Relaxed structures from a DFT study of Sr on Hf's site next to interstitial H in HfZrO4 (Pc); polar orthorhombic phase, Hf and Zr in alternate (001) planes

They can include metastable forms, forms that only their symmetry keeps from distorting, and reference structures, such as a clean host or a free molecule. Many lattices were held, and may come from another functional. Learned potentials proposed many of the starting structures, and made any amorphous part.

A supercell with the defect (1 H, 15 Hf, 64 O, 1 Sr and 16 Zr atoms, charge -1), relaxed in r2SCAN:
97
Lattice="10.5309 0 -0.0159 -0.0154 5.0511 10.1562 5.2654 -10.1022 -0.008" pbc="T T T"
Hf 13.355 -6.233 -0.009
Hf 5.435 -3.879 0.004
Hf 2.809 -1.181 0.007
O 11.951 -5.227 1.217
O 9.286 -4.833 1.21
O 6.652 -0.214 1.183
O 4.046 0.201 1.247
O 9.309 0.181 1.227
O 6.666 -5.264 1.266
O 4.05 -4.877 1.274
O 1.406 -0.203 1.264
O 5.927 -7.959 1.815
O 11.219 -7.955 1.836
O 8.569 -7.217 1.764
O 13.855 -7.221 1.809
O 11.192 -2.895 1.804
O 3.301 -2.177 1.808
O 5.903 -2.909 1.871
O 8.568 -2.113 1.854
Zr 7.733 1.104 2.403
Zr 5.117 -6.244 2.537
Zr 10.335 -6.199 2.483
Zr 13 -3.871 2.493
Zr 7.717 -3.845 2.498
Zr 10.375 -1.183 2.543
Zr 2.464 1.173 2.527
Zr 5.097 -1.169 2.566
O 6.637 -0.301 3.698
O 3.707 0.037 3.727
O 11.806 -5.265 3.782
O 6.525 -5.238 3.802
O 3.904 -4.793 3.806
O 9.148 -4.684 3.761
O 1.184 -0.177 3.819
O 9.135 0.288 3.803
O 9.746 -6.976 4.22
O 12.657 -7.888 4.345
O 12.428 -2.888 4.337
O 7.21 -7.92 4.365
O 15.134 -7.162 4.407
O 7.199 -2.892 4.415
O 4.565 -2.168 4.424
O 9.836 -2.116 4.405
H 8.072 1.636 4.733
Hf 8.081 -6.166 5.025
Hf 10.686 -3.875 5.043
Hf 13.395 -6.064 5.074
Hf 5.471 -3.858 5.075
Hf 2.768 -1.206 5.096
Hf 8.051 -1.152 5.058
Sr 5.307 1.225 5.103
Hf 10.731 1.189 5.06
O 6.663 -5.255 6.344
O 11.926 -5.241 6.309
O 9.284 -4.849 6.304
O 14.581 -4.847 6.322
O 11.879 -0.216 6.31
O 9.288 0.226 6.305
O 6.73 -0.274 6.424
O 3.878 0.05 6.458
O 3.353 2.84 6.825
O 5.933 -2.916 6.923
O 11.195 -2.908 6.894
O 3.303 -2.253 6.905
O 8.587 -2.175 6.904
O 0.696 2.144 6.922
O 8.582 2.894 6.869
O 5.998 2.18 7.236
Zr 15.633 -6.25 7.584
Zr 10.337 -6.232 7.624
Zr 7.722 -3.869 7.598
Zr 12.979 -3.885 7.626
Zr 5.094 -1.185 7.618
Zr 10.342 -1.183 7.572
Zr 2.469 1.147 7.607
Zr 7.721 1.169 7.646
O 6.488 -5.261 8.891
O 11.749 -5.266 8.874
O 9.109 -4.86 8.879
O 14.393 -4.878 8.868
O 6.48 -0.213 8.93
O 11.765 -0.219 8.863
O 3.864 0.201 8.942
O 9.14 0.175 8.872
O 7.165 -2.881 9.448
O 9.804 -2.184 9.441
O 9.807 2.851 9.428
O 12.439 -2.895 9.476
O 4.531 -2.202 9.452
O 1.909 2.176 9.457
O 4.533 2.888 9.496
O 7.231 2.108 9.609
Hf 5.436 -3.89 10.132
Hf 10.672 -3.887 10.13
Hf 8.05 -1.171 10.131
Hf 10.705 1.156 10.114
Hf 8.068 3.853 10.135

A supercell with the defect (1 H, 15 Hf, 64 O, 1 Sr and 16 Zr atoms, charge -1), relaxed in HSE06:
97
Lattice="10.5309 0 -0.0159 -0.0154 5.0511 10.1562 5.2654 -10.1022 -0.008" pbc="T T T"
Hf 10.684 -8.931 -0.015
Hf 13.354 -6.237 0.002
Hf 5.434 -3.877 0.017
Hf 2.808 -1.187 0.016
O 11.961 -5.215 1.223
O 9.297 -4.845 1.22
O 6.668 -0.199 1.185
O 9.318 0.173 1.237
O 6.679 -5.251 1.276
O 4.061 -4.889 1.285
O 1.418 -0.19 1.27
O 4.06 0.186 1.256
O 8.583 -7.236 1.746
O 5.942 -7.942 1.801
O 11.234 -7.939 1.824
O 13.869 -7.237 1.795
O 11.203 -2.879 1.793
O 3.313 -2.195 1.796
O 8.579 -2.128 1.84
O 5.918 -2.894 1.86
Zr 7.734 1.104 2.411
Zr 5.117 -6.246 2.548
Zr 10.331 -6.201 2.492
Zr 12.995 -3.869 2.504
Zr 7.717 -3.841 2.513
Zr 2.461 1.174 2.537
Zr 5.095 -1.175 2.578
Zr 10.372 -1.185 2.552
O 6.625 -0.294 3.697
O 3.695 0.025 3.732
O 11.792 -5.256 3.788
O 6.516 -5.231 3.808
O 3.891 -4.803 3.811
O 9.138 -4.695 3.77
O 1.168 -0.164 3.819
O 9.12 0.278 3.809
O 9.725 -6.995 4.198
O 7.198 -7.912 4.35
O 12.651 -7.882 4.335
O 12.417 -2.876 4.32
O 15.128 -7.172 4.389
O 7.189 -2.883 4.401
O 4.557 -2.181 4.408
O 9.825 -2.124 4.387
H 8.062 1.644 4.725
Hf 8.082 -6.175 5.036
Hf 13.397 -6.067 5.087
Hf 5.471 -3.855 5.085
Hf 10.684 -3.869 5.052
Hf 2.768 -1.212 5.106
Hf 8.046 -1.154 5.067
Sr 5.301 1.225 5.113
Hf 10.728 1.192 5.068
O 11.945 -5.219 6.315
O 9.301 -4.865 6.313
O 14.596 -4.864 6.328
O 11.888 -0.205 6.315
O 9.298 0.213 6.313
O 6.677 -5.241 6.353
O 6.739 -0.264 6.433
O 3.883 0.038 6.471
O 3.365 2.823 6.815
O 5.945 -2.9 6.91
O 11.207 -2.887 6.879
O 3.317 -2.271 6.888
O 8.597 -2.191 6.889
O 0.71 2.159 6.909
O 8.6 2.878 6.856
O 6.024 2.209 7.21
Zr 15.632 -6.256 7.595
Zr 10.338 -6.237 7.637
Zr 7.72 -3.866 7.608
Zr 12.976 -3.878 7.635
Zr 5.091 -1.189 7.629
Zr 10.339 -1.184 7.58
Zr 2.468 1.145 7.614
Zr 7.717 1.173 7.651
O 6.471 -5.248 8.895
O 11.73 -5.248 8.875
O 9.091 -4.87 8.886
O 14.375 -4.889 8.871
O 6.464 -0.2 8.934
O 11.75 -0.204 8.864
O 9.125 0.165 8.876
O 3.85 0.191 8.95
O 7.152 -2.867 9.43
O 4.52 -2.213 9.435
O 9.794 -2.194 9.422
O 1.9 2.187 9.442
O 9.799 2.841 9.415
O 12.428 -2.879 9.458
O 4.524 2.875 9.479
O 7.218 2.122 9.589
Hf 5.435 -3.885 10.141
Hf 8.048 -1.174 10.139
Hf 10.703 1.161 10.122
Hf 8.066 3.848 10.143

A supercell with the defect (1 H, 15 Hf, 64 O, 1 Sr and 16 Zr atoms, charge -1), relaxed in PBEsol:
97
Lattice="10.5309 0 -0.0159 -0.0154 5.0511 10.1562 5.2654 -10.1022 -0.008" pbc="T T T"
Hf 13.355 -6.234 -0.008
Hf 5.434 -3.879 0.006
Hf 2.809 -1.181 0.008
O 11.95 -5.225 1.226
O 9.285 -4.833 1.219
O 6.647 -0.216 1.188
O 9.308 0.18 1.237
O 6.665 -5.264 1.274
O 4.05 -4.879 1.283
O 1.406 -0.202 1.273
O 4.046 0.2 1.256
O 5.933 -7.955 1.811
O 11.226 -7.948 1.825
O 8.574 -7.222 1.759
O 13.862 -7.228 1.803
O 11.195 -2.889 1.801
O 3.306 -2.182 1.804
O 5.907 -2.904 1.867
O 8.571 -2.117 1.851
Zr 7.725 1.102 2.399
Zr 5.113 -6.245 2.538
Zr 10.33 -6.198 2.48
Zr 12.998 -3.872 2.495
Zr 7.711 -3.846 2.499
Zr 10.373 -1.183 2.543
Zr 2.462 1.172 2.529
Zr 5.093 -1.168 2.567
O 6.631 -0.3 3.701
O 3.706 0.038 3.732
O 11.8 -5.265 3.787
O 6.521 -5.239 3.806
O 3.9 -4.794 3.809
O 9.143 -4.687 3.766
O 1.181 -0.178 3.825
O 9.127 0.296 3.814
O 9.744 -6.984 4.213
O 12.658 -7.893 4.336
O 12.427 -2.889 4.33
O 7.208 -7.919 4.359
O 15.134 -7.161 4.402
O 7.197 -2.892 4.408
O 4.562 -2.168 4.416
O 9.833 -2.114 4.397
H 8.109 1.622 4.69
Hf 8.083 -6.165 5.025
Hf 10.687 -3.874 5.042
Hf 13.392 -6.068 5.075
Hf 5.47 -3.859 5.074
Hf 2.768 -1.207 5.098
Hf 8.05 -1.151 5.058
Sr 5.31 1.224 5.108
Hf 10.734 1.191 5.064
O 11.925 -5.238 6.317
O 9.284 -4.849 6.312
O 14.58 -4.85 6.33
O 11.882 -0.211 6.32
O 9.29 0.222 6.316
O 6.662 -5.253 6.352
O 6.73 -0.272 6.433
O 3.88 0.05 6.466
O 3.356 2.837 6.822
O 5.938 -2.91 6.918
O 11.2 -2.9 6.887
O 3.311 -2.259 6.899
O 8.59 -2.18 6.9
O 0.702 2.149 6.921
O 8.589 2.888 6.866
O 6.007 2.191 7.231
Zr 10.331 -6.229 7.625
Zr 15.629 -6.248 7.585
Zr 7.717 -3.87 7.598
Zr 12.975 -3.887 7.624
Zr 5.091 -1.186 7.62
Zr 10.338 -1.181 7.573
Zr 2.467 1.148 7.609
Zr 7.719 1.169 7.646
O 6.485 -5.261 8.897
O 11.744 -5.266 8.877
O 9.105 -4.859 8.884
O 14.389 -4.877 8.873
O 6.475 -0.212 8.934
O 11.761 -0.219 8.868
O 3.861 0.201 8.947
O 9.137 0.175 8.877
O 7.163 -2.882 9.441
O 4.53 -2.2 9.446
O 9.802 -2.183 9.432
O 9.807 2.853 9.423
O 12.438 -2.896 9.466
O 1.91 2.173 9.453
O 4.531 2.888 9.488
O 7.23 2.105 9.603
Hf 5.436 -3.89 10.133
Hf 10.672 -3.887 10.127
Hf 8.05 -1.17 10.13
Hf 10.705 1.156 10.114
Hf 8.068 3.852 10.135

A supercell with the defect (1 H, 15 Hf, 64 O, 1 Sr and 16 Zr atoms, charge -1), relaxed in RPBE:
97
Lattice="10.5309 0 -0.0159 -0.0154 5.0511 10.1562 5.2654 -10.1022 -0.008" pbc="T T T"
Hf 13.354 -6.233 -0.021
Hf 2.809 -1.18 -0.003
O 11.935 -5.243 1.215
O 9.273 -4.824 1.207
O 6.633 -0.23 1.183
O 4.029 0.217 1.241
O 9.295 0.191 1.22
O 6.649 -5.279 1.258
O 4.035 -4.865 1.265
O 1.389 -0.218 1.259
O 5.914 -7.973 1.836
O 8.558 -7.203 1.797
O 13.842 -7.21 1.829
O 11.181 -2.905 1.823
O 3.292 -2.163 1.827
O 11.205 -7.967 1.858
O 5.891 -2.92 1.888
O 8.557 -2.103 1.872
Zr 7.724 1.104 2.397
Zr 5.11 -6.242 2.523
Zr 10.332 -6.198 2.48
Zr 7.712 -3.851 2.482
Zr 12.996 -3.873 2.48
Zr 10.369 -1.18 2.533
Zr 2.46 1.165 2.514
Zr 5.095 -1.164 2.555
O 9.154 -4.67 3.744
O 6.638 -0.307 3.693
O 3.72 0.052 3.718
O 6.533 -5.252 3.787
O 11.819 -5.275 3.769
O 3.914 -4.779 3.791
O 1.196 -0.193 3.811
O 9.144 0.299 3.791
O 9.79 -6.943 4.26
O 12.667 -7.908 4.36
O 15.151 -7.143 4.421
O 7.217 -2.911 4.427
O 12.45 -2.912 4.355
O 4.584 -2.145 4.44
O 9.855 -2.099 4.422
O 1.973 2.16 4.39
H 8.097 1.616 4.735
Hf 8.081 -6.165 5.016
Hf 10.686 -3.879 5.033
Hf 8.05 -1.153 5.05
Hf 13.392 -6.062 5.059
Hf 5.471 -3.859 5.062
Hf 2.77 -1.203 5.084
Sr 5.31 1.225 5.088
Hf 10.736 1.189 5.051
O 6.645 -5.269 6.337
O 11.906 -5.261 6.306
O 9.267 -4.831 6.301
O 14.563 -4.83 6.317
O 11.868 -0.227 6.308
O 9.274 0.241 6.299
O 6.714 -0.28 6.413
O 3.874 0.068 6.443
O 5.923 -2.926 6.942
O 11.184 -2.922 6.917
O 3.291 -2.235 6.931
O 8.575 -2.161 6.929
O 0.683 2.133 6.94
O 3.338 2.857 6.851
O 8.565 2.905 6.889
O 5.974 2.157 7.255
Zr 10.336 -6.231 7.612
Zr 15.625 -6.247 7.572
Zr 7.717 -3.876 7.586
Zr 12.975 -3.89 7.613
Zr 5.09 -1.178 7.603
Zr 10.34 -1.18 7.563
Zr 2.467 1.147 7.598
Zr 7.717 1.163 7.635
O 6.499 -5.278 8.878
O 11.763 -5.285 8.865
O 14.404 -4.863 8.857
O 9.122 -4.847 8.866
O 6.491 -0.231 8.917
O 11.775 -0.237 8.855
O 3.874 0.214 8.925
O 9.15 0.188 8.86
O 9.827 2.872 9.441
O 7.189 -2.908 9.468
O 12.46 -2.92 9.492
O 4.552 -2.18 9.467
O 9.826 -2.162 9.46
O 1.93 2.152 9.473
O 4.554 2.911 9.514
O 7.253 2.084 9.622
Hf 5.436 -3.893 10.121
Hf 10.673 -3.889 10.118
Hf 8.053 -1.173 10.124
Hf 5.421 1.172 10.146
Hf 10.704 1.153 10.105
Hf 8.068 3.854 10.124
